Relaxed structures: Fm-3m KCl(100) on P3221 SiO2(01-11)

5 cells of KCl(100) on 3 of SiO2(01-11), with [031] along [10-1-1]; the film is strained by +4.8% and −2.0% in the plane and −0.1% along its normal. The learned potential PET-MAD placed the film on the substrate, for up to three pairs of terminations. DFT then relaxed up to 6 Å on each side of the interface, with the rest of the substrate held and the rest of the film rigid, and the same atoms of each slab alone.

The interface (30 Cl, 30 K, 108 O and 54 Si atoms), relaxed in r2SCAN+rVV10:
222
Lattice="7.311 6.8404 0 -7.311 6.8404 0 0 0 50.4" pbc="T T F"
O -1.329 5.478 6.516
O 3.545 5.478 6.516
O 1.108 12.318 6.516
O -3.066 3.472 7.315
O 1.808 3.472 7.315
O -0.629 10.313 7.315
Si -2.143 4.816 7.63
Si 2.731 4.816 7.63
Si 0.294 11.656 7.63
O -0.113 1.616 7.78
O -2.55 8.456 7.78
O 2.324 8.456 7.78
Si 1.31 2.265 8.201
Si -1.127 9.106 8.201
Si 3.747 9.106 8.201
O -5.008 7.83 8.329
O -0.134 7.83 8.329
O 4.74 7.83 8.329
O -3.228 5.864 8.419
O 1.646 5.864 8.419
O -0.791 12.705 8.419
Si -3.504 7.403 8.486
Si 1.37 7.403 8.486
Si 6.244 7.403 8.486
O -1.294 4.306 8.988
O 3.58 4.306 8.988
O 1.143 11.146 8.988
O 1.1 2.708 9.761
O -1.337 9.549 9.761
O 3.537 9.549 9.761
O -0.722 0.84 10.432
O -3.159 7.68 10.432
O 1.715 7.68 10.432
Si -1.28 4.703 10.52
Si 3.594 4.703 10.52
Si 1.157 11.543 10.52
O -5.162 5.973 10.803
O -0.288 5.973 10.803
O 4.586 5.973 10.803
Si 0.173 2.236 10.954
Si -2.264 9.077 10.954
Si 2.61 9.077 10.954
O -2.695 5.136 11.154
O 2.179 5.136 11.154
O -0.258 11.976 11.154
O -0.857 3.386 11.383
Si -3.714 6.329 11.374
Si 1.16 6.329 11.374
Si 6.034 6.329 11.374
O -3.294 10.226 11.383
O 1.58 10.226 11.383
O 1.107 1.922 12.209
O -1.33 8.762 12.209
O 3.544 8.762 12.209
O -3.767 6.646 12.95
O 1.107 6.646 12.95
O 5.981 6.646 12.95
Si 1.132 2.183 13.804
Si -1.305 9.024 13.804
Si 3.569 9.024 13.804
O -0.762 5.115 13.953
O 4.112 5.115 13.953
O 1.675 11.955 13.953
O -2.782 3.445 14.125
O 2.092 3.444 14.125
O -0.345 10.285 14.125
Si -4.701 6.402 14.24
Si 0.173 6.402 14.24
Si 5.047 6.402 14.24
O -0.345 2.519 14.355
O -2.782 9.36 14.355
O 2.092 9.36 14.355
O -5.636 7.689 14.527
O -0.762 7.689 14.527
O 4.112 7.689 14.527
Si -1.305 3.78 14.676
Si 3.569 3.78 14.676
Si 1.132 10.621 14.676
O -3.767 6.158 15.531
O 1.107 6.158 15.531
O 5.981 6.158 15.531
O -1.33 4.042 16.271
O 3.544 4.042 16.271
O 1.107 10.882 16.271
Si -3.742 6.419 17.126
Si 1.132 6.419 17.126
Si 6.006 6.419 17.126
O 1.675 2.51 17.274
O -0.762 9.351 17.274
O 4.112 9.351 17.274
O -0.345 0.84 17.447
O -2.782 7.68 17.447
O 2.092 7.68 17.447
Si -2.264 3.797 17.562
Si 2.61 3.797 17.562
Si 0.173 10.638 17.562
O -5.219 6.755 17.677
O -0.345 6.755 17.677
O 4.529 6.755 17.677
O -3.199 5.085 17.849
O 1.675 5.085 17.849
O -0.762 11.925 17.849
Si 1.132 1.176 17.997
Si -1.305 8.016 17.997
Si 3.569 8.016 17.997
O -1.33 3.553 18.852
O 3.544 3.553 18.852
O 1.107 10.393 18.852
O 1.107 1.437 19.593
O -1.33 8.277 19.593
O 3.544 8.277 19.593
Si -1.297 3.815 20.453
Si 3.572 3.814 20.455
O 1.688 6.734 20.525
Si 1.125 10.639 20.453
O -3.246 6.722 20.584
O 6.546 6.728 20.63
O -5.221 5.045 20.788
O -0.329 5.07 20.758
O 4.54 5.056 20.825
Si 0.173 1.177 20.876
Si -2.301 8.002 20.852
Si 2.604 8.018 20.867
O -2.77 4.148 21.018
O 2.096 4.151 21.009
O -0.349 10.971 21.013
O -0.751 2.471 21.176
O -3.206 9.304 21.17
O 1.666 9.299 21.18
Si 1.143 5.43 21.311
Si -3.754 5.392 21.361
Si -1.293 12.235 21.384
O -1.385 7.693 22.14
O -6.154 7.756 22.132
O 3.558 7.77 22.145
O -3.797 5.646 22.949
O 1.152 5.81 22.873
O 6.045 5.662 22.974
Si 1.281 1.221 23.698
O -0.695 4.252 23.746
Si -1.223 8.012 23.697
Si 3.693 8.065 23.717
O -0.233 9.286 23.834
O 2.265 2.487 23.937
O -2.635 2.489 23.968
O 4.22 4.221 24.13
O 1.613 11.075 24.095
Si 0.339 5.456 24.25
O -0.172 1.653 24.299
Si -4.577 5.421 24.378
Si 5.261 5.484 24.398
O -2.626 8.427 24.413
O 2.255 8.472 24.355
Si -1.176 2.92 24.46
O -5.501 6.801 24.544
O -0.674 6.754 24.519
O 4.231 6.782 24.509
Si 1.155 9.631 24.539
Si -3.644 9.667 24.621
O 1.167 5.119 25.51
O -3.689 5.095 25.613
O -1.226 12.177 25.714
Cl -1.16 3.242 26.516
Cl 0.751 9.422 26.611
Cl -3.895 9.66 26.71
K 0.185 0.492 26.75
K 2.935 6.093 26.813
K -2.298 6.733 26.802
K 3.462 10.274 27.834
K -0.945 11.552 28.198
Cl -5.302 5.898 28.54
Cl 4.918 7.465 28.505
Cl -2.307 7.066 31.336
Cl 3.381 9.847 31.34
Cl -1.043 11.061 31.283
K -0.966 4.281 31.449
Cl 1.938 5.643 31.363
K 4.876 7.088 31.441
K -3.969 9.71 31.432
Cl 0.482 1.615 31.503
K -5.34 5.761 31.464
K 0.556 8.393 31.477
K 0.493 1.571 34.519
Cl -0.97 4.307 34.519
Cl -5.356 5.675 34.519
K 1.955 5.675 34.519
K -2.432 7.043 34.519
Cl 4.879 7.043 34.519
Cl 0.493 8.412 34.519
Cl -3.894 9.78 34.519
K 3.417 9.78 34.519
K -0.97 11.148 34.519
Cl 0.493 1.571 37.636
K -0.97 4.307 37.636
K -5.356 5.675 37.636
Cl 1.955 5.675 37.636
Cl -2.432 7.043 37.636
K 4.879 7.043 37.636
K 0.493 8.412 37.636
K -3.894 9.78 37.636
Cl 3.417 9.78 37.636
Cl -0.97 11.148 37.636
K 0.504 1.58 40.756
Cl -0.976 4.306 40.754
Cl -5.363 5.674 40.754
K 1.967 5.684 40.756
Cl 4.873 7.042 40.754
K -2.42 7.053 40.756
Cl 0.486 8.41 40.754
Cl -3.901 9.778 40.754
K 3.429 9.789 40.756
K -0.958 11.157 40.756
K -0.97 4.309 43.849
K -5.356 5.677 43.849
K 4.879 7.045 43.849
K 0.493 8.413 43.849
K -3.894 9.781 43.849
Cl 0.492 1.571 43.869
Cl 1.954 5.675 43.869
Cl -2.433 7.043 43.869
Cl 3.416 9.779 43.869
Cl -0.971 11.147 43.869

The strained slab of Fm-3m KCl(100) alone (30 Cl and 30 K atoms), relaxed in r2SCAN+rVV10:
60
Lattice="7.311 6.8404 0 -7.311 6.8404 0 0 0 28.8" pbc="T T F"
K 0.502 1.581 6.646
Cl -0.975 4.316 6.61
Cl -5.355 5.687 6.619
K 1.957 5.679 6.643
Cl 4.884 7.045 6.628
K -2.429 7.053 6.644
Cl 0.494 8.419 6.618
Cl -3.882 9.79 6.618
K 3.43 9.776 6.644
K -0.96 11.155 6.645
Cl 0.495 1.576 9.729
K -0.968 4.308 9.723
K -5.35 5.674 9.72
Cl 1.958 5.674 9.729
Cl -2.427 7.048 9.729
K 4.885 7.044 9.729
K 0.497 8.409 9.726
K -3.884 9.783 9.724
Cl 3.424 9.78 9.729
Cl -0.965 11.148 9.729
K 0.498 1.567 12.84
Cl -0.965 4.303 12.84
Cl -5.351 5.671 12.84
K 1.96 5.671 12.84
K -2.427 7.039 12.84
Cl 4.884 7.039 12.84
Cl 0.498 8.407 12.84
Cl -3.889 9.775 12.84
K 3.422 9.775 12.84
K -0.965 11.144 12.84
Cl 0.498 1.567 15.957
K -0.965 4.303 15.957
K -5.351 5.671 15.957
Cl 1.96 5.671 15.957
Cl -2.427 7.039 15.957
K 4.884 7.039 15.957
K 0.498 8.407 15.957
K -3.889 9.775 15.957
Cl 3.422 9.775 15.957
Cl -0.965 11.144 15.957
K 0.509 1.576 19.077
Cl -0.971 4.302 19.075
Cl -5.358 5.67 19.075
K 1.972 5.68 19.077
K -2.415 7.048 19.077
Cl 4.877 7.038 19.075
Cl 0.491 8.406 19.075
Cl -3.896 9.774 19.075
K 3.434 9.784 19.077
K -0.953 11.153 19.077
Cl 0.496 1.566 22.19
K -0.965 4.304 22.17
K -5.351 5.673 22.17
Cl 1.959 5.671 22.19
Cl -2.428 7.039 22.19
K 4.884 7.041 22.17
K 0.498 8.409 22.17
K -3.889 9.777 22.17
Cl 3.421 9.775 22.19
Cl -0.966 11.143 22.19
